Relaxed surfaces of EuFeF6 (R-3)

Miller indices refer to the conventional cell with roughly a = 5.8 Å, c = 14.4 Å. A slab's termination, or an adsorbate's site, needn't be the most stable one. Unless it was free, the lattice is the bulk crystal's, which may come from another functional.

A (01-12) slab (3 Eu, 18 F and 3 Fe atoms, net moment 33 μB), relaxed in r2SCAN:
24
Lattice="5.6619 0 0 0 5.745 0 0 0 27.2326" pbc="T T F"
F 5.029 5.648 7.872
F 1.156 1.546 9.186
F 1.541 4.591 9.2
Fe 0.009 0.001 9.539
Eu 2.836 2.889 9.735
F 4.205 1.196 10.04
F 4.617 4.173 10.054
F 0.547 0.115 11.437
F 2.163 2.999 11.801
F 4.333 1.934 13.123
F 3.862 4.612 13.229
Eu 0 0.165 13.616
Fe 2.831 3.038 13.616
F 1.8 1.463 14.004
F 1.329 4.141 14.11
F 3.499 3.076 15.431
F 5.115 0.215 15.796
F 1.045 1.902 17.179
F 1.457 4.879 17.193
Eu 2.826 3.186 17.498
Fe 5.653 0.329 17.693
F 4.121 1.485 18.033
F 4.506 4.529 18.047
F 0.633 0.427 19.361

A (11-20) slab (4 Eu, 24 F and 4 Fe atoms, net moment 44 μB), relaxed in r2SCAN:
32
Lattice="5.745 0 0 0.165 8.0645 0 0 0 26.5165" pbc="T T F"
F 5.556 4.593 7.384
F 2.022 7.57 8.085
F 5.749 2.107 8.571
Fe 5.796 3.978 9.027
Eu 0.344 7.979 9.148
F 5.766 5.806 9.723
F 1.721 3.74 9.888
F 4.034 0.32 10.331
F 4.514 3.593 10.372
F 1.328 0.46 10.966
F 2.882 6.254 11.403
Eu 2.873 4.057 11.812
Fe 2.972 0.036 11.897
F 3.081 1.896 12.372
F 4.729 7.674 12.892
F 0.999 4.316 12.993
F 2.121 7.781 13.524
F 4.136 4.423 13.624
F 5.619 2.136 14.145
Fe 5.729 3.996 14.619
Eu 0.248 8.04 14.705
F 0.239 5.842 15.113
F 1.627 3.572 15.55
F 4.186 0.439 16.144
F 4.666 3.713 16.185
F 1.234 0.292 16.628
F 3.099 6.291 16.794
Eu 2.776 4.117 17.369
Fe 2.904 0.054 17.49
F 2.951 1.925 17.946
F 1.098 4.526 18.432
F 3.309 7.503 19.133

A (10-14) slab (4 Eu, 24 F and 4 Fe atoms, net moment 44 μB), relaxed in r2SCAN with the first 12 atoms held:
32
Lattice="5.6619 0 0 0 8.0661 0 0 0 26.613" pbc="T T F"
F 0.526 6.006 11.839
Eu 0 0.118 11.871
F 5.136 2.295 11.902
Fe 0 4.151 11.871
F 1.549 3.732 12.94
F 3.854 7.805 13.139
F 4.639 4.47 13.474
F 1.282 0.478 13.673
Fe 2.831 0.059 14.742
F 3.357 1.914 14.711
Eu 2.831 4.092 14.742
F 2.305 6.27 14.774
F 2.541 0.306 7.316
F 4.444 4.623 7.778
Eu 2.885 4.305 9.038
Fe 2.867 0.233 9.052
F 3.347 2.098 9.123
F 2.281 6.464 9.192
F 4.466 7.838 9.969
F 1.01 3.873 10.255
F 1.653 0.632 10.468
F 4.074 4.591 10.878
F 4.419 7.685 15.735
F 1.177 3.578 16.145
F 1.821 0.337 16.358
F 4.026 4.438 16.644
F 0.55 5.811 17.421
F 5.146 2.112 17.49
Fe 5.626 3.976 17.561
Eu 5.608 7.971 17.575
F 4.049 7.652 18.835
F 0.29 3.903 19.297

A (01-15) slab (5 Eu, 30 F and 5 Fe atoms, net moment 37.1 μB), relaxed in r2SCAN with the first 14 atoms held:
40
Lattice="5.6619 0 0 2.831 9.4396 0 0 0 27.3457" pbc="T T F"
Eu 5.662 7.093 11.774
F 4.38 8.886 12.182
F 3.357 3.767 12.254
F 7.47 8.097 12.638
Fe 5.662 0.251 13.001
F 1.023 1.845 13.365
F 5.136 6.175 13.749
F 4.113 1.056 13.821
Eu 2.831 2.848 14.228
F 1.549 4.641 14.636
F 3.357 8.962 14.708
F 4.639 3.852 15.092
Fe 5.662 5.446 15.455
F 6.685 7.04 15.819
F 6.004 8.274 6.689
Fe 5.921 9.172 8.191
F 1.524 0.696 8.342
F 4.427 0.985 8.33
F 1.601 4.112 9.024
Eu 5.962 2.246 9.599
F 4.301 3.724 9.559
F 6.016 8.073 9.668
Fe 2.781 4.356 10.548
F 2.182 2.389 10.682
F 3.805 5.997 10.75
F 5.216 0.951 11.31
F 6.882 5.219 11.313
F 2.011 1.618 15.912
F 4.107 6.309 16.191
Eu 2.82 8.093 16.745
F 4.369 0.544 16.9
F 6.048 4.669 17.172
F 3.398 3.15 17.348
F 4.709 9.054 17.647
Fe 2.752 1.297 17.67
F 2.33 7.288 18.515
F 1.225 2.028 18.601
Eu 5.141 3.362 18.782
F 3.823 1.55 19.245
F 5.118 4.455 20.45

A (2-1-16) slab (6 Eu, 36 F and 6 Fe atoms, net moment 66 μB), relaxed in r2SCAN with the first 18 atoms held:
48
Lattice="8.0661 0 0 -3.9743 8.9653 0 0 0 25.5625" pbc="T T F"
F -0.36 7.155 10.578
F 4.452 7.174 11.357
F 5.888 4.875 11.676
F -0.378 1.306 11.842
F 4.353 0.456 11.907
Eu 0 5.364 11.874
Fe 4.033 5.364 11.874
F 2.178 5.852 12.073
F 3.614 3.553 12.391
F 0.36 3.572 13.171
F 1.796 1.274 13.489
Fe -0.059 1.762 13.688
Eu 3.974 1.762 13.688
F 4.353 5.819 13.721
F -0.378 6.67 13.655
F 6.152 2.25 13.887
F 3.614 8.917 14.205
F 0.36 8.935 14.985
F 0.241 4.306 6.565
F 6.126 3.777 8.035
Fe 0.002 3.526 8.133
F 1.912 3.099 8.233
F 3.939 0.823 8.303
F -0.353 1.73 8.548
F 4.606 7.712 8.455
Eu 4.091 3.113 8.595
F 0.16 4.373 9.809
F 1.899 8.438 9.793
F 3.723 4.781 10.03
Eu -3.922 8.94 9.998
Fe 4.102 0.056 10.086
F 4.89 2.025 10.224
F 2.259 0.597 10.264
F -0.916 5.101 15.339
F 1.716 6.528 15.299
F 0.251 2.344 15.532
Fe -0.128 7.069 15.476
Eu 3.922 7.151 15.564
F 3.814 2.753 15.753
F -1.899 7.653 15.769
Eu -0.116 4.013 16.967
F 4.327 5.395 17.015
F 3.46 8.379 17.107
F 2.062 4.026 17.33
F 0.036 6.302 17.259
Fe 3.972 3.599 17.429
F 5.914 3.348 17.527
F 3.733 2.82 18.997

A (2-1-16) slab (6 Eu, 36 F and 6 Fe atoms, net moment 54 μB), relaxed in r2SCAN with the first 18 atoms held:
48
Lattice="8.0661 0 0 -3.9743 8.9653 0 0 0 25.5625" pbc="T T F"
F -0.36 7.155 10.578
F 4.452 7.174 11.357
F 5.888 4.875 11.676
F -0.378 1.306 11.842
F 4.353 0.456 11.907
Eu 0 5.364 11.874
Fe 4.033 5.364 11.874
F 2.178 5.852 12.073
F 3.614 3.553 12.391
F 0.36 3.572 13.171
F 1.796 1.274 13.489
Fe -0.059 1.762 13.688
Eu 3.974 1.762 13.688
F 4.353 5.819 13.721
F -0.378 6.67 13.655
F 6.152 2.25 13.887
F 3.614 8.917 14.205
F 0.36 8.935 14.985
F 0.265 4.278 6.541
Fe 0.059 3.546 8.137
F 6.179 3.802 8.072
F 1.976 3.168 8.245
F 3.974 0.853 8.321
F 4.592 7.752 8.419
F -0.279 1.75 8.567
Eu 4.148 3.141 8.642
F 0.213 4.418 9.804
F 1.911 8.434 9.802
Eu -3.911 8.935 10.003
Fe 4.114 0.057 10.088
F 3.73 4.834 10.12
F 2.268 0.596 10.255
F 4.936 2.032 10.258
F -0.961 5.093 15.304
F 1.706 6.529 15.307
F 0.244 2.292 15.443
Fe -0.14 7.068 15.474
Eu 3.911 7.155 15.56
F 3.761 2.708 15.759
F -1.911 7.656 15.76
Eu -0.174 3.984 16.921
F 4.254 5.376 16.996
F 3.474 8.339 17.143
F 0 6.273 17.241
F 1.999 3.957 17.317
Fe 3.916 3.579 17.426
F 5.861 3.323 17.49
F 3.709 2.847 19.021
